Relaxed crystal structures

InAl7Sb8 (F-43m), relaxed in r2SCAN+rVV10:
{"group": "F-43m", "cell": {"a": 12.403}, "sites": [["In", "4a", 0, 0, 0], ["Al", "4b", 0.5, 0.5, 0.5], ["Al", "24g", 0.0004, 0.25, 0.25], ["Sb", "16e", 0.375, 0.375, 0.375], ["Sb", "16e", 0.8707, 0.8707, 0.8707]]}

InGa7Bi8 (F-43m), relaxed in r2SCAN+rVV10:
{"group": "F-43m", "cell": {"a": 12.743}, "sites": [["In", "4a", 0, 0, 0], ["Ga", "4b", 0.5, 0.5, 0.5], ["Ga", "24g", 0.0004, 0.25, 0.25], ["Bi", "16e", 0.3751, 0.3751, 0.3751], ["Bi", "16e", 0.8709, 0.8709, 0.8709]]}

InAl7As8 (F-43m), relaxed in r2SCAN+rVV10:
{"group": "F-43m", "cell": {"a": 11.431}, "sites": [["In", "4a", 0, 0, 0], ["Al", "4b", 0.5, 0.5, 0.5], ["Al", "24g", 0.0003, 0.25, 0.25], ["As", "16e", 0.375, 0.375, 0.375], ["As", "16e", 0.8696, 0.8696, 0.8696]]}

GaAl7P8 (F-43m), relaxed in r2SCAN+rVV10:
{"group": "F-43m", "cell": {"a": 10.933}, "sites": [["Ga", "4a", 0, 0, 0], ["Al", "4b", 0.5, 0.5, 0.5], ["Al", "24g", 0.0002, 0.25, 0.25], ["P", "16e", 0.375, 0.375, 0.375], ["P", "16e", 0.875, 0.875, 0.875]]}

Al8As7P (F-43m), relaxed in r2SCAN+rVV10:
{"group": "F-43m", "cell": {"a": 11.281}, "sites": [["P", "4a", 0, 0, 0], ["As", "4b", 0.5, 0.5, 0.5], ["As", "24g", -0.0003, 0.25, 0.25], ["Al", "16e", 0.3749, 0.3749, 0.3749], ["Al", "16e", 0.8772, 0.8772, 0.8772]]}
